Relaxed structures: Fm-3m AgCl(110) on I41/a SrAu2O4(110)

4 cells of AgCl(110) on 2 of SrAu2O4(110), with [1-12] along [1-11]; the film is strained by +4.5% and −0.4% in the plane and −3.1% along its normal. The learned potential PET-MAD placed the film on the substrate, for up to three pairs of terminations. DFT then relaxed up to 6 Å on each side of the interface, with the rest of the substrate held and the rest of the film rigid, and the same atoms of each slab alone.

The interface (48 Ag, 36 Au, 48 Cl, 72 O and 18 Sr atoms), relaxed in r2SCAN+rVV10:
222
Lattice="6.7145 0 0 -2.0689 13.2686 0 0 0 56" pbc="T T F"
Au 0.878 2.784 7.133
Au -0.156 9.419 7.133
O 2.273 1.51 7.452
O 1.238 8.145 7.452
O 5.891 2.565 7.878
O 4.857 9.199 7.878
Sr 5.562 6.555 8.283
Sr 4.528 13.19 8.283
O 4.19 0.117 8.514
O 3.156 6.751 8.514
O 4.472 4.502 8.935
O 3.438 11.136 8.935
Au 3.2 1.682 9.207
Au 2.604 4.982 9.242
Au 2.166 8.316 9.207
Au 1.57 11.617 9.242
O 0.694 5.542 9.719
O -0.34 12.176 9.719
O 2.1 3.187 9.974
O 1.065 9.821 9.974
Sr 6.158 3.355 10.288
Sr 5.124 9.99 10.288
O -0.01 0.774 10.642
O -1.044 7.408 10.642
O 4.2 1.76 10.943
O 3.166 8.395 10.943
Au 1.671 0.002 11.403
Au 5.03 0.007 11.444
Au 0.637 6.636 11.403
Au 3.995 6.641 11.444
O 4.813 4.882 11.964
O 3.778 11.516 11.964
O 2.309 5.877 12.217
O 1.274 12.511 12.217
Sr 2.825 3.318 12.464
Sr 1.791 9.952 12.464
O 0.241 3.437 12.806
O -0.793 10.071 12.806
O 1.606 1.11 13.095
O 0.572 7.744 13.095
Au -0.259 1.659 13.603
Au -0.776 4.976 13.603
Au -1.293 8.293 13.603
Au -1.81 11.61 13.603
O 4.591 2.207 14.11
O 3.556 8.841 14.11
O 4.922 6.515 14.399
O 3.887 13.149 14.399
Sr 3.357 0 14.694
Sr 2.323 6.634 14.694
O 2.841 4.085 14.99
O 1.807 10.719 14.99
O 0.332 5.075 15.278
O -0.702 11.71 15.278
Au 1.161 3.317 15.786
Au 4.519 3.317 15.786
Au 0.127 9.952 15.786
Au 3.484 9.952 15.786
O 1.991 1.559 16.294
O 0.956 8.193 16.294
O 6.196 2.55 16.582
O 5.162 9.184 16.582
Sr 0 0 16.878
Sr -1.034 6.634 16.878
O 4.116 0.119 17.173
O 3.081 6.754 17.173
O 4.446 4.427 17.462
O 3.412 11.062 17.462
Au 3.099 1.659 17.969
Au 2.581 4.976 17.969
Au 2.064 8.293 17.969
Au 1.547 11.61 17.969
O 0.716 5.524 18.477
O -0.318 12.159 18.477
O 2.082 3.198 18.766
O 1.047 9.832 18.766
Sr -0.517 3.317 19.061
Sr -1.552 9.952 19.061
O 0.001 0.768 19.357
O -1.033 7.402 19.357
O 4.207 1.758 19.645
O 3.172 8.393 19.645
Au 1.679 0 20.153
Au 5.036 0 20.153
Au 0.644 6.634 20.153
Au 4.001 6.634 20.153
O 4.831 4.876 20.661
O 3.796 11.51 20.661
O 2.322 5.867 20.949
O 1.287 12.501 20.949
Sr 2.834 3.325 21.234
Sr 1.803 9.953 21.248
O 0.238 3.458 21.544
O -0.796 10.055 21.551
O 1.605 1.121 21.812
O 0.55 7.749 21.826
Au -0.259 1.675 22.302
Au 5.919 4.979 22.343
Au 5.397 8.283 22.334
Au -1.794 11.603 22.323
O 4.587 2.22 22.779
O 3.527 8.822 22.843
O 4.896 6.511 23.128
O 3.893 13.154 23.079
Sr 3.369 0.04 23.395
Sr 2.273 6.61 23.396
O 2.787 4.074 23.722
O 1.848 10.762 23.802
O 0.279 5.099 24.046
O -0.653 11.704 23.994
Au 1.109 3.341 24.541
Au 4.462 3.28 24.488
Au 3.547 9.961 24.501
Au 0.175 9.964 24.569
O 1.928 1.575 24.889
O 0.909 8.177 25.15
O 6.138 2.54 25.262
O 5.203 9.15 25.266
Sr 6.673 0.105 25.439
Sr 5.528 6.539 25.589
O 3.065 6.708 25.735
O 4.266 0.328 25.865
O 3.662 11.136 26.091
O 4.307 4.284 26.172
Au 2.23 8.191 26.655
Ag 2.334 4.821 26.845
Au 2.775 1.136 26.86
Ag 1.802 11.861 26.872
Ag -1.417 10.374 27.387
Ag 4.888 2.905 27.729
Cl 0.124 5.101 27.891
Cl 1.126 9.875 27.949
Cl 0.898 1.641 28.112
Cl 3.955 8.043 28.25
Ag 0.695 12.998 29.392
Cl 3.332 4.717 29.634
Cl 4.838 1.328 29.684
Cl -1.451 11.412 29.761
Ag 5.38 6.301 29.906
Ag 1.112 3.437 30.056
Cl 0.74 7.778 30.189
Ag 3.003 9.63 30.214
Cl 1.836 11.482 31.523
Ag 4.111 13.025 31.616
Cl 1.707 1.242 31.682
Ag 3.908 2.901 31.657
Ag 1.937 6.09 31.685
Ag -0.348 9.664 31.67
Cl -0.516 4.447 31.788
Cl 4.13 7.912 31.841
Cl 5.099 1.257 33.611
Ag 0.643 2.916 33.611
Cl 2.903 4.574 33.611
Ag 5.162 6.233 33.611
Cl 0.707 7.891 33.611
Ag 2.966 9.55 33.611
Cl -1.489 11.208 33.611
Ag 0.77 12.867 33.611
Cl 1.741 1.257 35.495
Ag 4.001 2.916 35.495
Cl -0.454 4.574 35.495
Ag 1.805 6.233 35.495
Cl 4.064 7.891 35.495
Ag -0.391 9.55 35.495
Cl 1.868 11.208 35.495
Ag 4.128 12.867 35.495
Cl 5.099 1.257 37.379
Ag 0.643 2.916 37.379
Cl 2.903 4.574 37.379
Ag 5.162 6.233 37.379
Cl 0.707 7.891 37.379
Ag 2.966 9.55 37.379
Cl -1.489 11.208 37.379
Ag 0.77 12.867 37.379
Cl 1.741 1.257 39.263
Ag 4.001 2.916 39.263
Cl -0.454 4.574 39.263
Ag 1.805 6.233 39.263
Cl 4.064 7.891 39.263
Ag -0.391 9.55 39.263
Cl 1.868 11.208 39.263
Ag 4.128 12.867 39.263
Cl 5.099 1.257 41.147
Ag 0.643 2.916 41.147
Cl 2.903 4.574 41.147
Ag 5.162 6.233 41.147
Cl 0.707 7.891 41.147
Ag 2.966 9.55 41.147
Cl -1.489 11.208 41.147
Ag 0.77 12.867 41.147
Cl 1.741 1.257 43.031
Ag 4.001 2.916 43.031
Cl -0.454 4.574 43.031
Ag 1.805 6.233 43.031
Cl 4.064 7.891 43.031
Ag -0.391 9.55 43.031
Cl 1.868 11.208 43.031
Ag 4.128 12.867 43.031
Ag 0.63 2.907 44.871
Ag 5.149 6.224 44.871
Ag 2.953 9.541 44.871
Ag 0.757 12.858 44.871
Cl 5.097 1.254 44.952
Cl 2.901 4.571 44.952
Cl 0.705 7.888 44.952
Cl -1.491 11.205 44.952
Cl 1.747 1.264 46.76
Cl -0.449 4.582 46.76
Cl 4.07 7.899 46.76
Cl 1.874 11.216 46.76
Ag 4.013 2.916 46.983
Ag 1.817 6.233 46.983
Ag -0.379 9.551 46.983
Ag 4.14 12.868 46.983
Ag 0.648 2.919 48.467
Ag 5.167 6.236 48.467
Ag 2.971 9.554 48.467
Ag 0.775 12.871 48.467
Cl 5.104 1.257 48.797
Cl 2.908 4.574 48.797
Cl 0.712 7.891 48.797
Cl -1.484 11.208 48.797

The strained slab of Fm-3m AgCl(110) alone (48 Ag and 48 Cl atoms), relaxed in r2SCAN+rVV10:
96
Lattice="6.7145 0 0 -2.0689 13.2686 0 0 0 34.56" pbc="T T F"
Cl 1.637 11.036 6.738
Cl 1.044 0.623 6.77
Cl 0.123 5.248 6.861
Cl 4.173 8.152 6.861
Ag -0.421 9.558 7.139
Ag 3.624 12.489 7.349
Ag 2.285 6.527 7.45
Ag 1.898 2.328 8.316
Ag 5.979 3.448 8.293
Ag 0.701 12.769 8.629
Ag 5.235 6.409 8.71
Ag 2.958 9.675 8.796
Cl 4.855 1.3 8.909
Cl 3.13 4.445 8.879
Cl 0.755 8.069 9.066
Cl -1.473 11.15 9.086
Ag 1.849 6.199 10.734
Cl 4.036 7.829 10.745
Cl 1.68 1.25 10.83
Cl -0.366 4.662 10.802
Cl 1.909 11.315 10.755
Ag 4.115 12.954 10.779
Ag 4.04 2.95 10.952
Ag -0.399 9.568 10.962
Cl 5.11 1.29 12.712
Ag 0.654 2.948 12.712
Cl 2.914 4.607 12.712
Ag 5.173 6.265 12.712
Cl 0.718 7.924 12.712
Ag 2.977 9.582 12.712
Cl -1.478 11.241 12.712
Ag 0.781 12.899 12.712
Cl 1.752 1.29 14.596
Ag 4.012 2.948 14.596
Cl -0.443 4.607 14.596
Ag 1.816 6.265 14.596
Cl 4.075 7.924 14.596
Ag -0.38 9.582 14.596
Cl 1.879 11.241 14.596
Ag 4.139 12.899 14.596
Cl 5.11 1.29 16.48
Ag 0.654 2.948 16.48
Cl 2.914 4.607 16.48
Ag 5.173 6.265 16.48
Cl 0.718 7.924 16.48
Ag 2.977 9.582 16.48
Cl -1.478 11.241 16.48
Ag 0.781 12.899 16.48
Cl 1.752 1.29 18.365
Ag 4.012 2.948 18.365
Cl -0.443 4.607 18.365
Ag 1.816 6.265 18.365
Cl 4.075 7.924 18.365
Ag -0.38 9.582 18.365
Cl 1.879 11.241 18.365
Ag 4.139 12.899 18.365
Cl 5.11 1.29 20.249
Ag 0.654 2.948 20.249
Cl 2.914 4.607 20.249
Ag 5.173 6.265 20.249
Cl 0.718 7.924 20.249
Ag 2.977 9.582 20.249
Cl -1.478 11.241 20.249
Ag 0.781 12.899 20.249
Cl 1.752 1.29 22.133
Ag 4.012 2.948 22.133
Cl -0.443 4.607 22.133
Ag 1.816 6.265 22.133
Cl 4.075 7.924 22.133
Ag -0.38 9.582 22.133
Cl 1.879 11.241 22.133
Ag 4.139 12.899 22.133
Ag 0.641 2.939 23.973
Ag 5.16 6.256 23.973
Ag 2.964 9.573 23.973
Ag 0.768 12.891 23.973
Cl 5.108 1.286 24.053
Cl 2.912 4.604 24.053
Cl 0.716 7.921 24.053
Cl -1.48 11.238 24.053
Cl 1.758 1.297 25.861
Cl -0.438 4.614 25.861
Cl 4.081 7.931 25.861
Cl 1.885 11.249 25.861
Ag 4.024 2.949 26.084
Ag 1.828 6.266 26.084
Ag -0.368 9.583 26.084
Ag 4.151 12.9 26.084
Ag 0.659 2.952 27.568
Ag 5.178 6.269 27.568
Ag 2.982 9.586 27.568
Ag 0.786 12.903 27.568
Cl 5.115 1.289 27.898
Cl 2.919 4.606 27.898
Cl 0.723 7.924 27.898
Cl -1.472 11.241 27.898
